Relaxed structures from a DFT study of trisilylamine adsorbed on Ir(111), with a quarter layer of O in fcc hollows (2×2)

They can include metastable forms and reference structures, such as a clean host or a free molecule. Learned potentials proposed many of the starting structures, and made any amorphous part.

A slab (H9Ir64NO4Si3), relaxed in r2SCAN+rVV10 with the first 32 atoms held:
81
Lattice="10.8437 0 0 -5.4218 9.3909 0 0 0 29" pbc="T T F"
Ir 0 1.565 5
Ir 2.711 1.565 5
Ir 5.422 1.565 5
Ir 8.133 1.565 5
Ir -1.355 3.913 5
Ir 1.355 3.913 5
Ir 4.066 3.913 5
Ir 6.777 3.913 5
Ir -2.711 6.261 5
Ir 0 6.261 5
Ir 2.711 6.261 5
Ir 5.422 6.261 5
Ir -4.066 8.608 5
Ir -1.355 8.608 5
Ir 1.355 8.608 5
Ir 4.066 8.608 5
Ir 1.355 0.783 7.213
Ir 4.066 0.783 7.213
Ir 6.777 0.783 7.213
Ir 9.488 0.783 7.213
Ir 0 3.13 7.213
Ir 2.711 3.13 7.213
Ir 5.422 3.13 7.213
Ir 8.133 3.13 7.213
Ir -1.355 5.478 7.213
Ir 1.355 5.478 7.213
Ir 4.066 5.478 7.213
Ir 6.777 5.478 7.213
Ir -2.711 7.826 7.213
Ir 0 7.826 7.213
Ir 2.711 7.826 7.213
Ir 5.422 7.826 7.213
Ir -1.347 2.345 9.386
Ir 1.359 2.339 9.396
Ir 4.065 2.348 9.382
Ir 6.78 2.346 9.389
Ir -2.705 4.698 9.378
Ir -0.002 4.693 9.378
Ir 2.718 4.691 9.375
Ir 5.421 4.697 9.382
Ir -1.361 7.046 9.408
Ir 1.357 7.046 9.379
Ir 4.076 7.043 9.398
Ir -4.063 7.051 9.396
Ir -5.407 9.381 9.392
Ir -2.716 9.383 9.392
Ir -0.001 9.385 9.379
Ir 2.718 9.384 9.387
Ir 0.064 1.609 11.634
Ir 2.658 1.608 11.621
Ir 5.485 1.609 11.624
Ir 8.054 1.612 11.622
Ir 6.773 3.844 11.625
Ir -1.352 3.91 11.556
Ir 1.356 3.864 11.622
Ir 4.064 3.913 11.557
Ir -2.65 6.242 11.638
Ir -0.024 6.273 11.621
Ir 2.752 6.286 11.628
Ir 5.357 6.282 11.633
Ir 4.052 8.534 11.627
Ir -1.314 8.559 11.638
Ir 1.355 8.608 11.556
Ir -4.1 8.622 11.773
H -2.763 7.883 12.661
O 4.095 0.83 12.836
O 9.448 0.812 12.804
O 6.754 5.434 12.845
O 1.366 5.47 12.865
Si -4.4 8.622 14.168
H 2.591 2.924 14.56
H 5.041 8.904 14.553
H -4.018 7.273 14.668
H -1.28 8.124 14.749
H 0.27 2.253 14.755
N 2.053 0.346 15.006
Si 1.644 2.016 15.263
Si -1.856 9.156 15.65
H 4.497 0.912 15.786
H 1.709 2.324 16.715
H -2.059 8.542 16.987

A slab (H9Ir64NO4Si3), relaxed in r2SCAN+rVV10 with the first 32 atoms held:
81
Lattice="10.8437 0 0 -5.4218 9.3909 0 0 0 29" pbc="T T F"
Ir 0 1.565 5
Ir 2.711 1.565 5
Ir 5.422 1.565 5
Ir 8.133 1.565 5
Ir -1.355 3.913 5
Ir 1.355 3.913 5
Ir 4.066 3.913 5
Ir 6.777 3.913 5
Ir -2.711 6.261 5
Ir 0 6.261 5
Ir 2.711 6.261 5
Ir 5.422 6.261 5
Ir -4.066 8.608 5
Ir -1.355 8.608 5
Ir 1.355 8.608 5
Ir 4.066 8.608 5
Ir 1.355 0.783 7.213
Ir 4.066 0.783 7.213
Ir 6.777 0.783 7.213
Ir 9.488 0.783 7.213
Ir 0 3.13 7.213
Ir 2.711 3.13 7.213
Ir 5.422 3.13 7.213
Ir 8.133 3.13 7.213
Ir -1.355 5.478 7.213
Ir 1.355 5.478 7.213
Ir 4.066 5.478 7.213
Ir 6.777 5.478 7.213
Ir -2.711 7.826 7.213
Ir 0 7.826 7.213
Ir 2.711 7.826 7.213
Ir 5.422 7.826 7.213
Ir 2.725 0.003 9.377
Ir 5.443 0.016 9.431
Ir -1.349 2.36 9.38
Ir 1.367 2.356 9.382
Ir 4.093 2.353 9.438
Ir 6.799 2.355 9.434
Ir -2.695 4.69 9.381
Ir 0.002 4.69 9.389
Ir 2.721 4.694 9.385
Ir 5.413 4.685 9.394
Ir -4.062 7.042 9.368
Ir -1.336 7.043 9.379
Ir 4.064 7.038 9.394
Ir 1.363 7.051 9.392
Ir -5.419 9.388 9.365
Ir 2.7 9.385 9.393
Ir -4.059 8.609 11.531
Ir 0.057 1.584 11.611
Ir 2.593 1.613 11.602
Ir 8.182 1.575 11.629
Ir 1.358 3.845 11.617
Ir 6.815 3.947 11.63
Ir -2.66 6.295 11.612
Ir -0.05 6.293 11.607
Ir 2.764 6.293 11.618
Ir 5.394 6.306 11.605
Ir -1.372 8.478 11.602
Ir 4.092 8.558 11.607
Ir 5.523 1.621 11.717
Ir -1.322 3.928 11.679
Ir 4.074 3.908 11.841
Ir 1.354 8.613 11.85
O 3.935 0.702 12.74
O 1.329 5.459 12.834
O 9.607 0.722 12.871
O 6.787 5.612 12.87
H 3.666 4.668 13.174
H 1.818 7.883 13.181
H -1.145 4.039 13.254
Si 7.645 2.847 13.74
N 6.046 1.926 13.854
Si 6.323 0.151 14.014
Si 4.651 3.057 14.009
H 8.619 2.061 14.535
H 7.453 4.082 14.538
H 3.531 2.354 14.669
H -0.268 8.928 14.679
H 7.497 0.052 14.916
H 5.15 4.124 14.911

A slab (H9Ir64NO4Si3), relaxed in r2SCAN+rVV10 with the first 32 atoms held:
81
Lattice="10.8437 0 0 -5.4218 9.3909 0 0 0 29" pbc="T T F"
Ir 0 1.565 5
Ir 2.711 1.565 5
Ir 5.422 1.565 5
Ir 8.133 1.565 5
Ir -1.355 3.913 5
Ir 1.355 3.913 5
Ir 4.066 3.913 5
Ir 6.777 3.913 5
Ir -2.711 6.261 5
Ir 0 6.261 5
Ir 2.711 6.261 5
Ir 5.422 6.261 5
Ir -4.066 8.608 5
Ir -1.355 8.608 5
Ir 1.355 8.608 5
Ir 4.066 8.608 5
Ir 1.355 0.783 7.213
Ir 4.066 0.783 7.213
Ir 6.777 0.783 7.213
Ir 9.488 0.783 7.213
Ir 0 3.13 7.213
Ir 2.711 3.13 7.213
Ir 5.422 3.13 7.213
Ir 8.133 3.13 7.213
Ir -1.355 5.478 7.213
Ir 1.355 5.478 7.213
Ir 4.066 5.478 7.213
Ir 6.777 5.478 7.213
Ir -2.711 7.826 7.213
Ir 0 7.826 7.213
Ir 2.711 7.826 7.213
Ir 5.422 7.826 7.213
Ir 1.361 2.344 9.389
Ir 4.076 2.345 9.382
Ir 6.781 2.336 9.41
Ir 9.487 2.346 9.382
Ir -2.702 4.689 9.375
Ir 0.003 4.695 9.384
Ir 2.717 4.699 9.384
Ir 5.423 4.691 9.379
Ir -4.064 7.045 9.378
Ir -1.345 7.043 9.397
Ir 4.064 7.046 9.399
Ir 1.359 7.058 9.398
Ir -2.705 9.382 9.383
Ir 0.011 9.385 9.387
Ir 2.706 9.383 9.395
Ir 5.424 9.382 9.379
Ir 0.063 1.593 11.625
Ir 2.641 1.597 11.625
Ir 5.445 1.635 11.64
Ir 8.118 1.626 11.637
Ir 1.355 3.821 11.623
Ir -1.352 3.914 11.56
Ir 4.068 3.913 11.557
Ir 6.779 3.886 11.619
Ir -2.666 6.283 11.623
Ir -0.066 6.293 11.629
Ir 2.776 6.285 11.624
Ir 5.376 6.286 11.632
Ir -1.367 8.536 11.625
Ir 4.079 8.546 11.633
Ir -4.064 8.603 11.554
Ir 1.362 8.573 11.771
H 6.751 0.703 12.659
O 4.014 0.782 12.833
O 9.538 0.787 12.847
O 1.348 5.427 12.806
O 6.782 5.49 12.863
Si 1.513 8.318 14.167
H 1.96 6.958 14.549
H -2.469 7.846 14.562
H 5.815 1.883 14.735
H 2.497 9.318 14.666
H -0.734 6.166 14.767
N 0.036 8.661 15.01
Si -1.211 7.479 15.268
Si 5.215 0.875 15.648
H 3.758 1.114 15.795
H -1.515 7.388 16.72
H 5.861 1.012 16.978

A slab (H9Ir64NO4Si3), relaxed in r2SCAN+rVV10 with the first 32 atoms held:
81
Lattice="10.8437 0 0 -5.4218 9.3909 0 0 0 29" pbc="T T F"
Ir 0 1.565 5
Ir 2.711 1.565 5
Ir 5.422 1.565 5
Ir 8.133 1.565 5
Ir -1.355 3.913 5
Ir 1.355 3.913 5
Ir 4.066 3.913 5
Ir 6.777 3.913 5
Ir -2.711 6.261 5
Ir 0 6.261 5
Ir 2.711 6.261 5
Ir 5.422 6.261 5
Ir -4.066 8.608 5
Ir -1.355 8.608 5
Ir 1.355 8.608 5
Ir 4.066 8.608 5
Ir 1.355 0.783 7.213
Ir 4.066 0.783 7.213
Ir 6.777 0.783 7.213
Ir 9.488 0.783 7.213
Ir 0 3.13 7.213
Ir 2.711 3.13 7.213
Ir 5.422 3.13 7.213
Ir 8.133 3.13 7.213
Ir -1.355 5.478 7.213
Ir 1.355 5.478 7.213
Ir 4.066 5.478 7.213
Ir 6.777 5.478 7.213
Ir -2.711 7.826 7.213
Ir 0 7.826 7.213
Ir 2.711 7.826 7.213
Ir 5.422 7.826 7.213
Ir 0 0.003 9.377
Ir 1.361 2.345 9.413
Ir 6.772 2.338 9.401
Ir -1.357 2.352 9.38
Ir 4.067 2.351 9.389
Ir -2.705 4.691 9.373
Ir 0.004 4.696 9.425
Ir 2.702 4.68 9.433
Ir 5.409 4.687 9.388
Ir -4.064 7.04 9.365
Ir -1.361 7.046 9.386
Ir 1.352 7.039 9.429
Ir 4.069 7.049 9.447
Ir -2.708 9.384 9.367
Ir 0.008 9.379 9.384
Ir 2.706 9.386 9.416
Ir 2.683 1.538 11.596
Ir 0.02 1.562 11.575
Ir 5.453 1.579 11.621
Ir 8.083 1.606 11.625
Ir 1.337 3.834 11.595
Ir -1.377 3.894 11.584
Ir 6.777 3.857 11.618
Ir 2.703 6.222 11.584
Ir 5.468 6.206 11.576
Ir -2.704 6.282 11.582
Ir -4.058 8.601 11.598
Ir -1.401 8.574 11.58
Ir 4.057 3.91 11.838
Ir -0.039 6.238 11.76
Ir 4.1 8.544 11.813
Ir 1.333 8.607 11.766
H 5.574 8.242 12.805
O 4.061 0.766 12.883
O 9.493 0.925 12.906
O 6.851 5.427 12.9
H -0.736 6.646 13.13
H 4.357 3.19 13.218
H -1.479 3.839 13.167
H 0.889 8.841 13.292
O 1.222 3.878 13.643
Si 2.687 7.961 13.573
Si 0.874 5.45 13.786
N 2.503 6.219 13.788
Si 3.804 4.98 13.966
H 4.981 5.753 14.423
H 2.823 8.651 14.875
H 3.394 4.099 15.085
H 0.226 5.767 15.082

A slab (H9Ir64NO4Si3), relaxed in r2SCAN+rVV10 with the first 32 atoms held:
81
Lattice="10.8437 0 0 -5.4218 9.3909 0 0 0 29" pbc="T T F"
Ir 0 1.565 5
Ir 2.711 1.565 5
Ir 5.422 1.565 5
Ir 8.133 1.565 5
Ir -1.355 3.913 5
Ir 1.355 3.913 5
Ir 4.066 3.913 5
Ir 6.777 3.913 5
Ir -2.711 6.261 5
Ir 0 6.261 5
Ir 2.711 6.261 5
Ir 5.422 6.261 5
Ir -4.066 8.608 5
Ir -1.355 8.608 5
Ir 1.355 8.608 5
Ir 4.066 8.608 5
Ir 1.355 0.783 7.213
Ir 4.066 0.783 7.213
Ir 6.777 0.783 7.213
Ir 9.488 0.783 7.213
Ir 0 3.13 7.213
Ir 2.711 3.13 7.213
Ir 5.422 3.13 7.213
Ir 8.133 3.13 7.213
Ir -1.355 5.478 7.213
Ir 1.355 5.478 7.213
Ir 4.066 5.478 7.213
Ir 6.777 5.478 7.213
Ir -2.711 7.826 7.213
Ir 0 7.826 7.213
Ir 2.711 7.826 7.213
Ir 5.422 7.826 7.213
Ir 5.43 0 9.377
Ir -1.351 2.35 9.377
Ir 1.363 2.346 9.393
Ir 6.778 2.349 9.394
Ir 4.07 2.358 9.413
Ir -2.704 4.69 9.373
Ir 0.004 4.688 9.381
Ir 2.725 4.687 9.407
Ir 5.414 4.688 9.413
Ir -4.065 7.045 9.379
Ir -1.35 7.04 9.385
Ir 1.36 7.045 9.376
Ir 4.069 7.038 9.392
Ir -5.413 9.385 9.374
Ir -2.711 9.386 9.374
Ir 2.71 9.388 9.377
Ir 0.041 1.587 11.624
Ir 2.638 1.593 11.618
Ir 5.49 1.589 11.621
Ir 8.091 1.589 11.626
Ir 1.343 3.836 11.623
Ir 6.792 3.837 11.62
Ir -1.353 3.911 11.554
Ir -2.638 6.297 11.621
Ir -0.071 6.306 11.621
Ir 2.774 6.314 11.622
Ir 5.364 6.306 11.618
Ir -1.357 8.528 11.621
Ir -4.064 8.608 11.557
Ir 1.359 8.606 11.553
Ir 4.068 8.562 11.624
Ir 4.069 3.912 11.742
O 4.053 0.75 12.809
O 1.335 5.503 12.803
O 6.811 5.485 12.808
O 9.489 0.782 12.859
N 4.066 3.913 14.113
H 5.818 1.801 14.164
H 1.36 3.455 14.165
H 5.025 6.484 14.175
H 2.858 1.624 14.799
Si 2.624 3.08 14.827
Si 5.507 3.081 14.828
H 6.649 4.015 14.804
Si 4.066 5.576 14.83
H 2.687 6.102 14.798
H 5.127 2.799 16.239
H 2.572 3.547 16.24
H 4.49 5.384 16.244

A slab (H9Ir64NO4Si3), relaxed in r2SCAN+rVV10 with the first 32 atoms held:
81
Lattice="10.8437 0 0 -5.4218 9.3909 0 0 0 29" pbc="T T F"
Ir 0 1.565 5
Ir 2.711 1.565 5
Ir 5.422 1.565 5
Ir 8.133 1.565 5
Ir -1.355 3.913 5
Ir 1.355 3.913 5
Ir 4.066 3.913 5
Ir 6.777 3.913 5
Ir -2.711 6.261 5
Ir 0 6.261 5
Ir 2.711 6.261 5
Ir 5.422 6.261 5
Ir -4.066 8.608 5
Ir -1.355 8.608 5
Ir 1.355 8.608 5
Ir 4.066 8.608 5
Ir 1.355 0.783 7.213
Ir 4.066 0.783 7.213
Ir 6.777 0.783 7.213
Ir 9.488 0.783 7.213
Ir 0 3.13 7.213
Ir 2.711 3.13 7.213
Ir 5.422 3.13 7.213
Ir 8.133 3.13 7.213
Ir -1.355 5.478 7.213
Ir 1.355 5.478 7.213
Ir 4.066 5.478 7.213
Ir 6.777 5.478 7.213
Ir -2.711 7.826 7.213
Ir 0 7.826 7.213
Ir 2.711 7.826 7.213
Ir 5.422 7.826 7.213
Ir 1.36 2.344 9.389
Ir 4.075 2.346 9.38
Ir 6.782 2.336 9.409
Ir 9.487 2.345 9.382
Ir -2.702 4.689 9.376
Ir 0.002 4.696 9.385
Ir 2.716 4.698 9.383
Ir 5.422 4.691 9.378
Ir -4.064 7.044 9.379
Ir -1.346 7.044 9.398
Ir 4.062 7.044 9.398
Ir 1.359 7.058 9.398
Ir -2.704 9.382 9.384
Ir 0.01 9.385 9.388
Ir 2.705 9.383 9.395
Ir 5.424 9.381 9.38
Ir 0.065 1.593 11.626
Ir 2.643 1.598 11.625
Ir 5.443 1.637 11.632
Ir 8.117 1.626 11.64
Ir 1.355 3.821 11.623
Ir -1.352 3.912 11.56
Ir 4.067 3.916 11.557
Ir 6.777 3.888 11.617
Ir -2.663 6.282 11.628
Ir -0.063 6.288 11.624
Ir 2.774 6.292 11.631
Ir 5.376 6.288 11.632
Ir -1.367 8.533 11.632
Ir 4.081 8.547 11.626
Ir -4.063 8.603 11.554
Ir 1.355 8.574 11.77
H 6.791 0.71 12.648
O 4.019 0.786 12.831
O 9.539 0.784 12.848
O 1.359 5.428 12.809
O 6.78 5.49 12.862
Si 1.413 8.312 14.171
H 0.923 6.971 14.578
H -1.74 7.98 14.597
H 2.823 8.502 14.604
H 5.502 2.667 14.683
H 7.756 1.837 14.978
N 5.851 0.046 15.053
Si 6.344 1.674 15.406
Si -1.148 8.918 15.587
H 3.408 0.721 15.747
H 6.215 1.934 16.863
H -1.053 8.217 16.893

A slab (H9Ir64NO4Si3), relaxed in r2SCAN+rVV10 with the first 32 atoms held:
81
Lattice="10.8437 0 0 -5.4218 9.3909 0 0 0 29" pbc="T T F"
Ir 0 1.565 5
Ir 2.711 1.565 5
Ir 5.422 1.565 5
Ir 8.133 1.565 5
Ir -1.355 3.913 5
Ir 1.355 3.913 5
Ir 4.066 3.913 5
Ir 6.777 3.913 5
Ir -2.711 6.261 5
Ir 0 6.261 5
Ir 2.711 6.261 5
Ir 5.422 6.261 5
Ir -4.066 8.608 5
Ir -1.355 8.608 5
Ir 1.355 8.608 5
Ir 4.066 8.608 5
Ir 1.355 0.783 7.213
Ir 4.066 0.783 7.213
Ir 6.777 0.783 7.213
Ir 9.488 0.783 7.213
Ir 0 3.13 7.213
Ir 2.711 3.13 7.213
Ir 5.422 3.13 7.213
Ir 8.133 3.13 7.213
Ir -1.355 5.478 7.213
Ir 1.355 5.478 7.213
Ir 4.066 5.478 7.213
Ir 6.777 5.478 7.213
Ir -2.711 7.826 7.213
Ir 0 7.826 7.213
Ir 2.711 7.826 7.213
Ir 5.422 7.826 7.213
Ir 5.437 0.002 9.392
Ir -1.341 2.335 9.409
Ir 1.369 2.345 9.432
Ir 4.077 2.35 9.383
Ir 6.779 2.339 9.419
Ir -2.711 4.695 9.37
Ir -0.003 4.694 9.371
Ir 2.723 4.693 9.374
Ir 5.426 4.684 9.383
Ir -4.067 7.045 9.404
Ir 4.077 7.025 9.428
Ir -1.352 7.051 9.41
Ir 1.37 7.053 9.391
Ir -5.417 9.387 9.414
Ir -2.721 9.385 9.397
Ir 2.725 9.385 9.409
Ir -1.358 3.923 11.534
Ir 0.007 1.627 11.58
Ir 2.724 1.565 11.634
Ir 5.429 1.6 11.606
Ir 1.35 3.91 11.644
Ir 4.089 3.911 11.633
Ir 6.761 3.905 11.585
Ir 2.69 6.245 11.606
Ir -2.665 6.282 11.625
Ir -0.04 6.258 11.612
Ir -1.367 8.584 11.617
Ir 4.079 8.591 11.559
Ir 8.134 1.636 11.733
Ir 5.354 6.262 11.746
Ir 1.332 8.586 11.736
Ir -4.077 8.625 11.81
H 2.145 2.816 12.768
O 4.107 0.755 12.923
O 6.865 5.437 12.9
O 1.286 5.485 12.924
H 8.337 2.198 13.215
H 4.186 3.907 13.216
H -3.491 8.218 13.226
H 0.957 8.252 13.26
Si 7.981 0.119 13.51
O 0.028 1.62 13.639
N 4.092 8.618 13.746
Si 0.287 0.04 13.807
Si 4.293 6.824 13.832
H 3.079 6.268 14.474
H 7.423 0.456 14.837
H 5.41 6.634 14.802
H -4.539 9.106 15.124

A slab (H9Ir64NO4Si3), relaxed in rev-vdW-DF2 with the first 32 atoms held:
81
Lattice="10.9141 0 0 -5.4571 9.4519 0 0 0 29.1885" pbc="T T F"
Ir 0 1.575 5.033
Ir 2.729 1.575 5.033
Ir 5.457 1.575 5.033
Ir 8.186 1.575 5.033
Ir -1.364 3.938 5.033
Ir 1.364 3.938 5.033
Ir 4.092 3.938 5.033
Ir 6.821 3.938 5.033
Ir -2.729 6.302 5.033
Ir 0 6.302 5.033
Ir 2.729 6.302 5.033
Ir 5.457 6.302 5.033
Ir -4.092 8.664 5.033
Ir -1.364 8.664 5.033
Ir 1.364 8.664 5.033
Ir 4.092 8.664 5.033
Ir 1.364 0.788 7.26
Ir 4.092 0.788 7.26
Ir 6.821 0.788 7.26
Ir 9.55 0.788 7.26
Ir 0 3.15 7.26
Ir 2.729 3.15 7.26
Ir 5.457 3.15 7.26
Ir 8.186 3.15 7.26
Ir -1.364 5.514 7.26
Ir 1.364 5.514 7.26
Ir 4.092 5.514 7.26
Ir 6.821 5.514 7.26
Ir -2.729 7.877 7.26
Ir 0 7.877 7.26
Ir 2.729 7.877 7.26
Ir 5.457 7.877 7.26
Ir 5.464 0.001 9.439
Ir -1.361 2.365 9.44
Ir -2.724 4.721 9.435
Ir 0.004 4.72 9.442
Ir -4.092 7.09 9.441
Ir 1.368 7.09 9.438
Ir -5.45 9.447 9.437
Ir -2.729 9.448 9.437
Ir 2.728 9.45 9.44
Ir 1.371 2.362 9.461
Ir 4.095 2.375 9.473
Ir 6.822 2.365 9.462
Ir 2.742 4.718 9.467
Ir 5.447 4.718 9.474
Ir -1.36 7.086 9.452
Ir 4.095 7.084 9.46
Ir -1.363 3.937 11.629
Ir -4.091 8.664 11.631
Ir 1.367 8.663 11.628
Ir 0.037 1.596 11.696
Ir 2.664 1.6 11.689
Ir 5.518 1.596 11.691
Ir 8.147 1.597 11.699
Ir 1.351 3.869 11.694
Ir 6.834 3.872 11.691
Ir -2.662 6.335 11.696
Ir -0.067 6.344 11.697
Ir 2.785 6.349 11.693
Ir 5.406 6.343 11.689
Ir -1.367 8.591 11.695
Ir 4.094 8.621 11.696
Ir 4.094 3.937 11.824
O 4.08 0.754 12.907
O 1.344 5.54 12.901
O 6.856 5.521 12.907
O 9.551 0.787 12.951
N 4.091 3.938 14.212
H 5.871 1.834 14.253
H 1.378 3.459 14.258
H 5.031 6.528 14.262
H 2.896 1.623 14.903
Si 2.645 3.086 14.931
Si 5.551 3.113 14.932
H 6.687 4.068 14.912
Si 4.076 5.614 14.934
H 2.682 6.125 14.907
H 5.168 2.824 16.351
H 2.592 3.556 16.352
H 4.509 5.423 16.355

A slab (H9Ir64NO4Si3), relaxed in vdW-DF2 with the first 32 atoms held:
81
Lattice="11.2731 0 0 -5.6365 9.7628 0 0 0 30.1484" pbc="T T F"
Ir 0 1.627 5.198
Ir 2.818 1.627 5.198
Ir 5.637 1.627 5.198
Ir 8.455 1.627 5.198
Ir -1.409 4.068 5.198
Ir 1.409 4.068 5.198
Ir 4.227 4.068 5.198
Ir 7.045 4.068 5.198
Ir -2.818 6.509 5.198
Ir 0 6.509 5.198
Ir 2.818 6.509 5.198
Ir 5.637 6.509 5.198
Ir -4.227 8.949 5.198
Ir -1.409 8.949 5.198
Ir 1.409 8.949 5.198
Ir 4.227 8.949 5.198
Ir 1.409 0.814 7.499
Ir 4.227 0.814 7.499
Ir 7.045 0.814 7.499
Ir 9.864 0.814 7.499
Ir 0 3.254 7.499
Ir 2.818 3.254 7.499
Ir 5.637 3.254 7.499
Ir 8.455 3.254 7.499
Ir -1.409 5.695 7.499
Ir 1.409 5.695 7.499
Ir 4.227 5.695 7.499
Ir 7.045 5.695 7.499
Ir -2.818 8.136 7.499
Ir 0 8.136 7.499
Ir 2.818 8.136 7.499
Ir 5.637 8.136 7.499
Ir -1.407 2.442 9.746
Ir 4.23 2.441 9.747
Ir -2.81 4.877 9.74
Ir 0.001 4.879 9.747
Ir 2.826 4.877 9.742
Ir 5.637 4.88 9.747
Ir -4.226 7.323 9.746
Ir 1.411 7.323 9.745
Ir -5.629 9.758 9.741
Ir -2.818 9.76 9.745
Ir 0.008 9.759 9.741
Ir 2.818 9.761 9.746
Ir 1.409 2.44 9.767
Ir 7.046 2.441 9.767
Ir -1.409 7.322 9.77
Ir 4.227 7.322 9.767
Ir -1.406 4.066 12.006
Ir 4.229 4.067 12.011
Ir -4.226 8.948 12.006
Ir 1.411 8.948 12.006
Ir 0.091 1.68 12.111
Ir 2.714 1.684 12.107
Ir 5.731 1.682 12.11
Ir 8.355 1.685 12.112
Ir 1.408 3.958 12.11
Ir 7.047 3.959 12.106
Ir -2.723 6.563 12.113
Ir -0.103 6.569 12.114
Ir 2.912 6.566 12.105
Ir 5.534 6.569 12.111
Ir -1.411 8.84 12.113
Ir 4.227 8.844 12.11
O 4.222 0.815 13.24
O 9.861 0.815 13.248
O 1.408 5.699 13.239
O 7.045 5.694 13.24
H 6.01 2.302 15.18
H 1.774 3.421 15.191
H 4.866 6.52 15.189
H 3.219 1.648 15.994
H 6.817 4.432 16.011
H 2.61 6.155 16
N 4.215 4.077 16.059
Si 2.789 3.05 16.203
Si 5.818 3.356 16.203
Si 4.039 5.826 16.204
H 6.014 2.74 17.539
H 2.168 3.175 17.544
H 4.464 6.301 17.544

A slab (H9Ir64NO4Si3), relaxed in rev-vdW-DF2 with the first 32 atoms held:
81
Lattice="10.9141 0 0 -5.4571 9.4519 0 0 0 29.1885" pbc="T T F"
Ir 0 1.575 5.033
Ir 2.729 1.575 5.033
Ir 5.457 1.575 5.033
Ir 8.186 1.575 5.033
Ir -1.364 3.938 5.033
Ir 1.364 3.938 5.033
Ir 4.092 3.938 5.033
Ir 6.821 3.938 5.033
Ir -2.729 6.302 5.033
Ir 0 6.302 5.033
Ir 2.729 6.302 5.033
Ir 5.457 6.302 5.033
Ir -4.092 8.664 5.033
Ir -1.364 8.664 5.033
Ir 1.364 8.664 5.033
Ir 4.092 8.664 5.033
Ir 1.364 0.788 7.26
Ir 4.092 0.788 7.26
Ir 6.821 0.788 7.26
Ir 9.55 0.788 7.26
Ir 0 3.15 7.26
Ir 2.729 3.15 7.26
Ir 5.457 3.15 7.26
Ir 8.186 3.15 7.26
Ir -1.364 5.514 7.26
Ir 1.364 5.514 7.26
Ir 4.092 5.514 7.26
Ir 6.821 5.514 7.26
Ir -2.729 7.877 7.26
Ir 0 7.877 7.26
Ir 2.729 7.877 7.26
Ir 5.457 7.877 7.26
Ir 4.103 2.365 9.447
Ir -2.73 4.727 9.431
Ir -0.003 4.725 9.435
Ir 2.74 4.724 9.437
Ir 5.46 4.716 9.447
Ir 5.471 0.002 9.455
Ir -1.351 2.349 9.47
Ir 1.377 2.361 9.495
Ir 6.823 2.354 9.483
Ir -4.095 7.091 9.466
Ir -1.361 7.097 9.477
Ir 1.378 7.101 9.452
Ir 4.104 7.072 9.488
Ir -5.452 9.449 9.474
Ir -2.74 9.447 9.459
Ir 2.742 9.448 9.47
Ir -1.367 3.951 11.609
Ir 4.108 8.645 11.627
Ir 0.005 1.636 11.655
Ir 2.741 1.577 11.707
Ir 5.466 1.61 11.682
Ir 1.359 3.934 11.718
Ir 4.114 3.937 11.697
Ir 6.804 3.93 11.659
Ir -2.684 6.321 11.699
Ir -0.039 6.294 11.685
Ir 2.709 6.287 11.673
Ir -1.376 8.641 11.691
Ir 8.187 1.647 11.808
Ir 5.39 6.302 11.822
Ir 1.341 8.64 11.809
Ir -4.104 8.681 11.879
H 2.117 2.81 12.859
O 4.136 0.761 13.008
O 1.301 5.522 13.009
O 6.911 5.471 12.988
H 8.41 2.295 13.265
H 4.19 3.931 13.297
H -3.455 8.248 13.277
H 0.916 8.286 13.326
Si 8.036 0.119 13.594
O 0.028 1.623 13.727
N 4.122 8.666 13.821
Si 0.295 0.03 13.891
Si 4.334 6.86 13.927
H 3.112 6.297 14.568
H 7.475 0.446 14.933
H 5.457 6.685 14.907
H -4.564 9.152 15.216

A slab (H9Ir64NO4Si3), relaxed in vdW-DF2 with the first 32 atoms held:
81
Lattice="11.2731 0 0 -5.6365 9.7628 0 0 0 30.1484" pbc="T T F"
Ir 0 1.627 5.198
Ir 2.818 1.627 5.198
Ir 5.637 1.627 5.198
Ir 8.455 1.627 5.198
Ir -1.409 4.068 5.198
Ir 1.409 4.068 5.198
Ir 4.227 4.068 5.198
Ir 7.045 4.068 5.198
Ir -2.818 6.509 5.198
Ir 0 6.509 5.198
Ir 2.818 6.509 5.198
Ir 5.637 6.509 5.198
Ir -4.227 8.949 5.198
Ir -1.409 8.949 5.198
Ir 1.409 8.949 5.198
Ir 4.227 8.949 5.198
Ir 1.409 0.814 7.499
Ir 4.227 0.814 7.499
Ir 7.045 0.814 7.499
Ir 9.864 0.814 7.499
Ir 0 3.254 7.499
Ir 2.818 3.254 7.499
Ir 5.637 3.254 7.499
Ir 8.455 3.254 7.499
Ir -1.409 5.695 7.499
Ir 1.409 5.695 7.499
Ir 4.227 5.695 7.499
Ir 7.045 5.695 7.499
Ir -2.818 8.136 7.499
Ir 0 8.136 7.499
Ir 2.818 8.136 7.499
Ir 5.637 8.136 7.499
Ir 4.23 2.443 9.742
Ir -2.815 4.874 9.738
Ir 2.827 4.881 9.737
Ir 1.419 7.337 9.745
Ir 5.655 0.002 9.759
Ir -1.394 2.421 9.784
Ir 1.418 2.447 9.816
Ir 7.046 2.427 9.784
Ir 0.002 4.883 9.757
Ir 5.642 4.867 9.761
Ir -1.419 7.332 9.767
Ir 4.233 7.297 9.791
Ir 7.039 7.312 9.77
Ir 5.64 9.743 9.785
Ir -2.838 9.761 9.756
Ir 2.83 9.758 9.781
Ir 2.82 1.599 12.036
Ir 0.009 1.679 12.044
Ir -1.403 4.07 11.979
Ir 2.778 6.487 12.004
Ir 4.234 8.91 11.994
Ir 5.664 1.688 12.07
Ir 4.224 4.043 12.098
Ir 7.005 3.995 12.064
Ir -2.756 6.547 12.098
Ir -0.116 6.549 12.095
Ir -1.429 8.872 12.111
Ir 1.442 3.946 12.242
Ir 8.456 1.69 12.275
Ir 5.457 6.515 12.319
Ir 1.39 8.917 12.263
Ir -4.26 8.958 12.346
O 4.245 0.786 13.349
O 7.125 5.638 13.312
O 1.321 5.738 13.315
H 8.626 2.342 13.739
H 1.524 3.383 13.729
H 4.221 4.003 13.707
H -3.622 8.551 13.76
H 0.925 8.57 13.771
Si 8.36 0.067 14.043
O 0.005 1.604 14.179
N 4.283 8.918 14.28
Si 0.266 0.016 14.382
Si 4.549 7.108 14.483
H 3.3 6.531 15.022
H 7.816 0.387 15.379
H 5.612 6.982 15.513
H -4.789 9.464 15.703
